Relaxed surfaces of WMoTe4 (P-6m2)

Miller indices refer to the conventional cell with roughly a = 3.4 Å, c = 13.4 Å. A slab's termination, or an adsorbate's site, needn't be the most stable one. Unless it was free, the lattice is the bulk crystal's, which may come from another functional.

A (0001) slab (1 Mo, 4 Te and 1 W atoms), relaxed in r2SCAN+rVV10 with the first 2 atoms held:
6
Lattice="3.5404 0 0 -1.7702 3.0661 0 0 0 25.4317" pbc="T T F"
Te 0 0 10.96
Te 0 2.044 14.464
Te 0 0 7.371
Mo 0 2.044 9.164
W 0 0 16.263
Te 0 2.044 18.06

A (11-28) slab (9 Mo, 36 Te and 9 W atoms), relaxed in r2SCAN+rVV10 with the first 18 atoms held:
54
Lattice="6.1322 0 0 0 20.0516 0 0 0 27.3069" pbc="T T F"
Te 2.044 3.775 12.383
W 3.066 6.299 12.4
Te 2.044 8.823 12.418
Te 0 13.804 12.386
Mo 5.11 16.325 12.4
Te 0 18.846 12.415
Te 5.11 2.525 13.636
Te 3.066 12.554 13.639
W 0 5.049 13.653
Te 5.11 7.573 13.671
Mo 2.044 15.075 13.653
Te 3.066 17.596 13.668
Te 2.044 1.275 14.889
W 3.066 3.799 14.907
Te 2.044 6.322 14.924
Te 0 11.304 14.892
Mo 5.11 13.824 14.907
Te 0 16.345 14.921
Te 5.678 19.792 7.398
Te 2.378 9.027 7.488
Te 2.813 17.599 8.511
Te 5.466 7.837 8.597
Te 1.257 12.324 9.295
Te 5.685 1.542 9.385
W 1.032 9.853 9.59
Mo 1.025 19.246 9.678
Te 6.048 16.608 9.84
Mo 4.584 19.055 9.841
Te 2.082 6.013 9.857
W 3.142 8.439 9.948
Te 5.11 4.992 11.138
Te 3.12 14.978 11.124
W 0.103 7.437 11.183
Te 4.998 10.023 11.204
Mo 2.184 17.482 11.23
Te 2.823 0.187 11.379
Te 2.823 9.911 15.928
Te 4.998 0.075 16.103
W 0.103 2.661 16.124
Mo 2.184 12.667 16.077
Te 5.11 5.106 16.169
Te 3.12 15.171 16.183
W 3.142 1.658 17.359
Te 2.082 4.085 17.45
Mo 4.584 11.094 17.465
Te 6.048 13.542 17.467
Mo 1.025 10.903 17.629
W 1.032 0.245 17.717
Te 5.685 8.556 17.921
Te 1.257 17.826 18.012
Te 5.466 2.26 18.71
Te 2.813 12.55 18.795
Te 2.378 1.071 19.819
Te 5.678 10.358 19.909

A (10-13) slab (10 Mo, 40 Te and 10 W atoms), relaxed in r2SCAN+rVV10 with the first 22 atoms held:
60
Lattice="7.0808 0 0 1.7702 16.9152 0 0 0 27.6057" pbc="T T F"
Mo 3.54 3.734 11.777
Mo 7.081 3.734 11.777
Te 1.77 5.796 11.895
Te 5.311 5.796 11.895
Te 1.77 9.848 12.085
Te 5.311 9.848 12.085
W 3.54 11.913 12.206
W 7.081 11.913 12.206
Te 3.54 1.116 12.516
Te 7.081 1.116 12.516
Te 1.77 12.867 14.042
Te 5.311 12.867 14.042
Mo 1.77 2.066 14.35
Mo 5.311 2.066 14.35
Te 3.54 4.128 14.468
Te 7.081 4.128 14.468
Te 3.54 8.18 14.658
Te 7.081 8.18 14.658
W 1.77 10.246 14.779
W 5.311 10.246 14.779
Te 3.54 16.364 15.089
Te 7.081 16.364 15.089
Te 7.081 4.879 7.473
Te 3.54 6.466 7.616
Te 1.604 14.859 7.884
Te 5.457 14.85 7.886
Te 7.081 7.128 8.916
Mo 2.122 5.187 9.41
Mo 4.959 5.187 9.41
Te 3.54 11.248 9.433
Te 7.082 11.637 9.45
Te 1.787 2.657 9.915
Te 5.294 2.658 9.915
W 2.061 13.412 9.901
W 5.022 13.407 9.91
Te 7.083 14.534 11.353
Te 3.538 14.7 11.681
Te 3.539 11.189 16.623
Te 7.081 11.15 16.636
Mo 7.08 0.362 16.938
Mo 3.541 0.354 16.99
Te 1.744 2.424 17.043
Te 5.338 2.425 17.042
Te 1.785 6.416 17.158
Te 5.295 6.415 17.158
W 3.542 8.565 17.345
W 7.079 8.527 17.372
Te 5.313 14.582 17.405
Te 1.77 14.648 17.872
Te 1.764 9.538 19.266
Te 5.316 9.54 19.267
Mo 3.861 15.802 19.268
Mo 6.761 15.803 19.27
Te 3.541 1.101 19.613
W 2.21 7.011 19.645
W 4.87 7.011 19.645
Te 7.081 0.636 19.722
Te 7.081 5.742 20.621
Te 5.31 14.566 21.09
Te 3.541 5.913 21.627

A (10-12) slab (10 Mo, 40 Te and 10 W atoms), relaxed in r2SCAN+rVV10 with the first 20 atoms held:
60
Lattice="7.0808 0 0 0 15.4635 0 0 0 28.8135" pbc="T T F"
Te 1.77 14.278 12.548
Te 5.311 14.278 12.548
Te 0 2.436 12.999
Te 3.54 2.436 12.999
W 1.77 11.816 13.711
W 5.311 11.816 13.711
Te 0 9.759 13.936
Te 3.54 9.759 13.936
Te 0 5.732 14.423
Te 3.54 5.732 14.423
Mo 1.77 3.679 14.649
Mo 5.311 3.679 14.649
Te 0 13.062 15.363
Te 3.54 13.062 15.363
Te 1.77 1.22 15.814
Te 5.311 1.22 15.814
W 0 10.6 16.526
W 3.54 10.6 16.526
Te 1.77 8.543 16.751
Te 5.311 8.543 16.751
Te 7.055 5.558 7.448
Te 3.515 7.12 7.396
Te 6.969 12.627 8.214
Te 3.408 12.004 8.324
Te 3.193 0.678 8.537
Te 7.055 7.959 8.621
W 4.78 14.121 9.079
Mo 2.086 6.097 9.34
Mo 4.942 6.097 9.34
W 1.942 13.979 9.503
Te 6.83 0.193 9.831
Te 1.741 3.643 10.148
Te 5.266 3.636 10.131
W 3.78 12.813 11.004
W 6.894 12.949 10.953
Te 1.712 10.956 11.13
Te 5.399 10.7 11.164
Te 1.76 7.039 11.726
Te 5.269 7.022 11.733
Mo 3.514 4.909 11.831
Mo 7.053 4.92 11.823
Te 1.794 4.479 17.258
Te 5.286 4.479 17.258
Mo 3.54 2.422 17.485
Mo 7.08 2.413 17.538
Te 1.772 11.877 18.178
Te 5.308 11.879 18.177
Te 0 15.287 18.362
Te 3.54 15.423 18.814
W 1.774 9.426 19.297
W 5.305 9.427 19.296
Te 3.539 7.376 19.669
Te 7.08 7.408 19.701
Mo 1.448 1.298 20.026
Mo 5.632 1.297 20.025
Te -0.001 3.535 20.019
Te 3.54 3.098 20.195
Te 7.08 10.518 21.039
Te 3.54 10.479 21.06
Te -0.001 0.33 22.005
